Relaxed structures: amorphous Ge32As14Sb14S40

A learned potential made each cell by melting and quenching, and set its density. DFT then relaxed only the atoms.

A cell of the glass (As11Ge26S32Sb11), relaxed in r2SCAN-D3:
80
Lattice="12.7791 0 0 0 12.7791 0 0 0 12.7791" pbc="T T T"
S 11.38 5.945 0.442
S 5.673 0.346 0.474
Sb 2.606 8.85 0.493
S 10.735 9.619 0.498
Sb 9.631 1.12 1.08
As 8.196 3.337 1.2
Ge 1.859 5.584 1.232
S 2.297 11.163 1.253
As 7.508 12.092 1.331
S 1.806 3.137 1.449
Ge 4.154 3.46 2.079
Ge 8.194 7.38 2.066
S 6.645 9.02 2.163
Ge 10.406 8.595 2.47
S 3.676 5.679 2.581
S 12.699 8.39 2.892
Ge 8.87 4.029 3.466
Sb 11.437 4.801 3.545
S 7.014 12.367 3.537
S 1.483 0.132 3.649
As 10.617 1.001 3.629
As 7.215 5.813 3.621
Ge 4.073 0.227 3.776
S 9.593 10.257 3.783
Ge 12.194 11.666 3.938
Ge 7.317 10.131 4.003
S 3.635 2.581 4.484
Ge 12.077 2.664 4.942
Ge 0.341 7.475 4.943
As 1.81 5.45 5.045
S 4.144 8.287 5.043
Ge 1.581 1.735 5.181
Sb 8.561 1.912 5.17
As 10.855 6.762 5.257
Ge 6.151 8.979 5.935
S 4.586 12.3 5.928
Sb 7.781 6.854 6.012
Ge 2.533 10.147 6.032
Ge 3.705 6.444 6.349
S 12.155 11.803 6.252
Sb 5.838 4.818 6.471
S 0.842 8.665 6.699
Ge 10.536 10.195 6.762
S 0.695 4.621 6.894
S 8.637 11.694 6.875
Ge 5.816 1.181 6.994
As 10.984 1.713 6.963
As 9.601 3.749 7.237
Ge 11.414 5.519 7.265
Sb 1.951 0.705 7.647
Sb 3.829 2.842 8.074
S 3.214 10.059 8.299
Sb 5.569 9.596 8.526
As 12.744 2.219 8.632
S 6.025 5.346 8.898
S 12.171 6.7 9.002
Sb 4.163 7.015 8.98
Ge 8.234 12.109 8.995
S 6.042 12.574 9.035
Ge 10.77 10.136 9.309
Ge 8.311 3.153 9.419
As 10.425 7.756 9.945
S 9.443 1.031 10.048
Ge 11.811 0.665 10.268
S 8.713 10.46 10.346
Sb 5.163 2.242 10.546
S 9.807 4.472 10.521
S 12.332 11.304 10.508
S 1.394 4.168 10.732
As 2.998 0.694 10.953
Ge 3.019 5.567 11.549
S 0.916 8.394 11.485
S 4.396 9.788 11.803
Ge 1.6 2.396 12.063
S 4.717 4.176 12.102
Ge 11.573 7.917 12.088
S 12.329 1.51 12.324
Ge 9.363 5.045 12.625
Ge 3.89 11.84 12.593
S 7.931 6.789 12.705

A cell of the glass (As11Ge25S32Sb11), relaxed in r2SCAN-D3:
79
Lattice="12.7288 0 0 0 12.7288 0 0 0 12.7288" pbc="T T T"
Ge 6.655 12.387 0.028
S 0.97 2.302 0.242
S 0.736 8.029 0.296
Ge 5.916 7.841 0.826
Ge 9.22 4.04 0.878
Ge 9.564 7.575 0.866
Ge 2.345 0.712 1.151
S 3.879 6.674 1.207
Ge 4.854 1.194 1.316
S 4.665 3.497 1.338
S 11.323 10.81 1.387
S 10.412 2.331 1.537
Sb 0.052 6.073 1.658
S 7.378 11.07 1.8
S 3.874 10.423 2.014
S 8.029 4.879 2.546
S 10.974 7.222 2.873
As 0.219 10.301 2.87
As 11.646 3.388 3.13
Ge 0.878 12.689 3.118
Ge 5.633 11.28 3.167
Ge 4.133 6.388 3.401
S 5.411 0.783 3.482
Sb 4.852 3.849 3.947
S 5.917 7.587 4.11
Ge 11.437 0.959 4.182
Sb 9.302 9.912 4.152
As 2.256 3.132 4.31
Sb 9.773 5.034 4.28
Sb 1.759 6.888 4.467
S 2.392 12.218 4.748
As 11.687 10.674 5.041
S 8.233 11.826 5.288
Sb 5.261 9.562 5.373
S 9.042 2.735 5.653
S 8.929 8.12 5.877
Ge 2.335 1.306 6.079
As 1.844 4.78 6.094
S 12.463 1.183 6.335
Ge 2.88 8.451 6.404
S 5.899 4.896 6.54
As 12.131 5.129 6.495
As 12.214 8.757 6.572
As 5.107 1.42 6.758
Ge 7.112 3.022 6.829
Ge 7.425 9.254 7.051
As 1.372 10.146 7.317
Sb 11.036 2.851 7.421
Sb 8.664 11.521 7.824
S 3.526 7.072 8.06
Ge 6.177 12.517 8.244
As 10.66 9.302 8.44
S 6.9 7.86 8.736
S 4.758 10.845 8.719
Ge 4.618 2.558 8.907
S 7.801 3.754 8.905
Ge 12.372 5.869 8.911
Ge 5.623 4.964 8.97
S 2.506 1.978 9.531
Sb 10.135 7.016 9.668
As 1.612 9.53 9.669
Ge 1.796 12.233 9.846
Sb 1.872 6.955 9.904
Ge 6.195 9.585 9.978
S 12.412 3.869 10.118
S 5.933 1.084 10.205
Ge 8.24 1.832 10.288
Ge 12.036 10.131 10.333
S 12.258 12.394 10.314
S 7.97 10.667 10.588
Sb 1.903 3.702 11.226
S 4.686 8.917 11.535
Ge 5.708 4.382 11.991
S 6.961 6.227 12.211
S 2.338 11.762 12.21
S 7.659 2.972 12.299
Ge 11.461 9.048 12.617
Ge 4.485 11 12.643
S 10.6 5.595 12.669

A cell of the glass (As11Ge25S31Sb11), relaxed in r2SCAN-D3:
78
Lattice="12.6742 0 0 0 12.6742 0 0 0 12.6742" pbc="T T T"
S 10.38 1.77 0.204
As 6.9 10.345 0.371
Ge 12.327 7.454 0.64
S 12.403 10.046 0.638
Ge 6.738 6.817 0.759
As 0.991 0.762 0.906
S 4.565 2.362 0.859
Sb 9.884 4.118 0.911
S 12.413 4.534 0.922
Sb 3.661 0.155 1.027
As 9.192 7.351 1.209
Ge 2.632 6.115 1.294
Ge 6.869 2.274 1.51
As 8.761 9.648 1.929
Ge 4.736 7.318 2.141
Sb 11.112 11.273 2.324
S 7.318 0.063 2.382
Ge 1.434 9.7 2.478
S 1.039 7.323 2.6
Sb 5.315 9.88 2.617
Ge 1.419 1.491 3.204
S 2.415 3.465 3.576
Ge 10.828 2.653 3.735
S 3.188 0.192 3.759
As 7.474 8.79 3.807
S 6.025 2.833 3.917
S 12.382 10.134 4.032
S 4.93 6.238 4.122
Ge 7.212 0.99 4.418
S 12.419 1.12 4.575
S 8.273 5.325 4.735
Ge 3.983 2.21 4.982
S 11.634 4.512 5.143
Ge 9.978 6.766 5.145
S 3.202 9.157 5.276
Ge 1.495 5.026 5.444
As 9.281 1.655 5.479
Ge 7.269 10.203 5.774
Ge 4.66 7.584 5.893
As 6.007 12.285 6.079
Sb 8.334 3.84 6.678
As 0.525 7.39 6.847
S 9.165 10.662 6.875
S 6.379 8.49 6.986
Sb 2.745 10.671 7.243
Ge 1.961 1.452 7.281
S 3.981 6.007 7.32
Sb 11.186 3.617 7.448
S 1.431 3.781 7.445
Sb 12.606 9.994 7.398
S 9.583 7.053 7.481
Sb 8.077 0.006 7.777
S 0.041 0.276 7.984
Ge 11.515 6.176 8.101
Ge 2.354 7.172 8.411
S 5.449 2.102 8.877
As 3.565 9.113 9.209
Ge 3.21 1.973 9.525
S 6.73 11.27 9.466
S 12.555 9.843 9.895
S 10.294 12.536 10.129
Ge 5.844 0.425 10.28
Ge 1.502 5.809 10.29
S 11.906 6.158 10.327
Ge 0.072 12.449 10.268
S 12.659 2.599 10.413
Ge 10.336 2.237 10.491
S 3.677 0.045 10.866
Sb 8.86 5.194 10.98
Ge 1.982 9.84 11.027
Sb 3.137 3.984 11.465
As 9.123 7.863 11.473
As 6.698 8.41 11.585
S 7.375 1.296 11.671
S 1.824 7.441 12.005
S 6.727 4.906 12.238
Ge 9.047 12.394 12.205
Ge 0.879 2.956 12.429

A cell of the glass (As11Ge25S31Sb11), relaxed in r2SCAN-D3:
78
Lattice="12.6742 0 0 0 12.6742 0 0 0 12.6742" pbc="T T T"
As 1.08 8.28 0.024
Ge 7.913 0.915 0.178
S 0.58 4.203 0.355
As 5.211 4.877 0.388
As 3.464 8.49 0.674
Ge 11.464 0.114 0.793
S 7.773 11.453 1.042
Ge 9.36 4.603 1.322
As 7.189 6.034 1.316
Ge 1.183 1.006 1.38
Ge 10.362 10.459 1.356
As 4.306 0.911 1.512
S 9.828 1.64 1.522
As 6.437 2.142 1.818
S 10.924 6.586 1.763
Ge 0.074 9.431 2.073
Ge 1.441 4.505 2.437
S 1.472 11.324 2.454
As 4.765 11.355 2.538
Sb 4.205 5.169 2.841
Sb 5.34 7.949 3.143
S 0.975 2.447 3.27
Sb 7.223 11.395 3.469
S 9.247 4.289 3.744
S 0.998 8.083 3.73
Ge 9.378 1.902 3.816
Sb 12.288 6.001 3.829
As 6.989 1.305 4.01
Ge 6.939 5.004 4.232
Ge 2.987 11.161 4.175
S 7.073 7.215 4.833
Sb 3.382 8.689 5.264
S 2.546 0.296 5.464
S 11.715 11.827 5.505
S 10.747 7.949 5.658
Ge 3.97 3.282 5.766
S 3.76 5.663 5.76
Ge 11.093 1.6 5.856
As 6.562 3.927 6.552
S 5.188 10.18 6.635
S 10.239 4.579 6.797
Ge 0.902 12.205 6.75
S 8.838 10.652 6.9
Ge 11.091 9.783 6.988
S 9.012 1.381 7.181
Ge 9.374 6.824 7.195
Sb 5.444 6.144 7.54
S 2.721 3.209 7.727
Ge 0.36 5.932 7.685
S 1.612 10.282 7.654
Ge 8.633 3.577 7.968
Ge 3.756 10.852 8.223
S 4.269 0.283 8.406
S 0.217 0.887 8.384
Ge 7.212 9.683 8.454
Ge 9.272 12.18 8.568
S 2.094 7.192 8.655
S 11.166 7.176 8.971
Ge 4.07 4.41 9.051
S 0.215 4.328 9.557
S 7.432 11.649 9.683
Ge 11.558 12.169 9.705
S 7.555 6.074 10.001
S 4.274 9.579 9.964
S 5.311 2.902 10.169
Sb 3.38 1.363 10.428
Ge 11.206 5.52 10.494
Sb 12.64 9.712 10.503
Sb 2.32 5.714 10.558
Sb 8.848 4.126 10.766
S 11.104 1.001 11.322
S 1.463 11.465 11.516
As 4.639 6.959 11.793
Sb 7.253 7.68 11.897
Ge 3.509 10.576 11.874
S 10.603 9.406 11.965
As 4.947 12.571 12.028
Ge 12.357 6.223 12.651

A cell of the glass (As11Ge25S31Sb11), relaxed in r2SCAN-D3:
78
Lattice="12.6742 0 0 0 12.6742 0 0 0 12.6742" pbc="T T T"
Ge 1.243 4.322 0.248
S 8.641 5.843 0.471
Ge 4.721 7.041 0.571
Ge 4.092 0.674 0.775
As 11.519 3.613 0.847
Sb 2.573 8.664 1.129
Sb 6.685 8.763 1.162
As 7.96 2.093 1.441
Ge 1.831 12.161 1.535
As 5.191 4.874 1.79
S 0.656 1.405 2.145
Sb 10.542 0.207 2.583
Sb 5.637 1.658 2.732
Ge 4.639 9.717 2.657
Sb 11.061 7.472 2.868
As 11.028 4.702 2.98
S 1.8 5.176 2.986
S 11.784 10.788 3.144
Ge 8.705 3.643 3.249
As 8.438 11.08 3.404
Ge 5.986 11.738 3.354
Ge 6.966 5.373 3.471
Ge 2.092 7.43 3.49
Sb 8.163 7.839 3.491
S 2.573 11.681 3.725
Ge 1.474 2.04 4.28
As 0.35 4.31 4.504
As 4.32 7.983 4.494
Ge 0.556 11.498 4.752
As 0.143 7.427 5.014
S 8.78 2.431 5.165
S 5.931 4.856 5.422
As 12.201 0.95 5.523
Ge 5.931 11.839 5.818
Sb 8.654 11.774 6.021
S 9.782 6.188 6.182
S 5.334 1.364 6.341
Ge 6.947 3.05 6.256
Ge 8.192 7.795 6.285
Ge 3.256 9.087 6.37
Sb 0.614 9.554 6.521
S 9.373 9.597 7.002
S 4.245 11.004 7.081
S 0.218 1.077 7.718
S 3.353 7.293 7.857
Ge 0.384 3.531 8.087
As 6.795 6.822 8.191
Ge 10.258 5.774 8.332
S 7.237 3.251 8.413
S 10.701 3.625 8.367
S 3.624 3.055 8.646
Ge 5.491 1.684 8.811
Ge 10.535 0.576 8.953
S 11.964 7.005 9.108
S 6.248 8.809 9.141
S 7.751 12.04 9.241
S 11.332 10.973 9.431
S 8.543 6.471 9.592
Ge 4.227 8.022 9.772
Sb 8.992 10.048 9.971
Ge 4.275 11.595 10.097
Ge 2.691 2.173 10.433
S 2.194 0.012 10.516
S 0.799 3.305 10.592
S 3.12 9.598 10.778
S 4.549 6.232 11.101
S 10.579 1.324 11.199
Ge 7.406 0.389 11.389
Ge 11.634 6.784 11.36
Sb 12.423 10.441 11.66
As 10.201 4.81 11.859
S 4.119 2.53 12.131
S 0.98 6.563 12.224
S 10.736 8.7 12.196
S 8.675 11.21 12.342
S 5.427 11.835 12.311
Sb 6.938 4.094 12.569
Ge 10.694 12.288 12.611

A cell of the glass (As11Ge25S32Sb11), relaxed in r2SCAN-D3:
79
Lattice="12.7288 0 0 0 12.7288 0 0 0 12.7288" pbc="T T T"
S 10.431 0.211 0.236
S 12.632 3.134 0.408
Sb 4.104 12.203 0.748
S 11.856 7.43 0.921
S 1.861 0.5 1.137
Ge 8.325 3.745 1.094
Ge 2.168 2.899 1.236
S 8.367 5.918 1.252
Ge 3.353 9.564 1.31
S 9.242 9.627 1.454
Ge 11.677 1.482 1.612
S 5.562 8.971 1.749
S 0.027 10.732 1.714
S 7.283 12.656 1.697
Ge 9.321 11.81 1.827
S 6.317 3.304 2.052
Ge 11.288 9.148 2.349
Ge 6.25 5.804 2.39
S 9.755 2.767 2.629
S 2.656 5.947 2.614
Ge 1.792 8.074 2.972
Ge 0.524 12.502 3.104
Sb 11.121 4.725 3.46
Ge 5.395 9.69 3.847
Ge 6.695 0.228 3.882
S 10.164 12.015 3.883
S 4.706 11.798 4.072
Sb 3.904 2.582 4.294
Ge 6.654 2.745 4.407
Sb 0.526 3.026 4.442
S 3.498 8.646 4.748
Sb 11.796 8.221 4.843
S 6.662 5.929 4.861
S 7.317 9.226 4.861
Sb 3.378 5.357 4.966
S 0.061 10.437 5.387
Sb 8.289 11.446 5.401
S 1.079 4.913 5.872
As 10.504 4.921 6.003
S 12.249 1.537 6.115
Sb 2.384 10.444 6.202
Ge 8.101 5.199 6.375
S 3.272 1.649 6.5
S 8.812 1.462 7.066
Ge 10.651 2.722 7.057
As 11.255 7.678 7.787
Sb 7.222 3.127 7.872
S 4.451 4.74 7.894
S 1.823 8.721 7.915
Ge 8.859 7.014 7.98
S 5.749 12.22 8.12
As 4.969 8.607 8.179
S 0.968 12.252 8.342
Ge 3.704 2.589 8.492
As 10.836 9.913 8.72
As 7.366 8.79 8.772
Ge 0.54 10.191 9.091
S 11.007 2.932 9.317
Ge 4.413 6.469 9.384
Ge 7.571 11.405 9.373
As 5.356 1.095 9.749
Ge 8.973 3.73 9.901
As 1.84 3.103 9.982
Sb 12.028 6.166 10.023
Ge 4.337 10.165 10.067
S 9.388 5.988 10.154
Sb 1.079 0.609 10.607
S 6.085 6.098 10.832
S 10.231 9.66 10.912
Ge 3.601 12.509 10.889
As 2.545 6.423 10.984
Ge 7.522 8.289 11.276
S 6.273 10.449 11.305
As 0.908 10.054 11.498
Ge 11.922 8.285 11.605
As 2.986 8.785 11.655
S 8.135 2.801 11.793
As 3.556 2.985 11.763
Ge 4.365 5.346 12.465
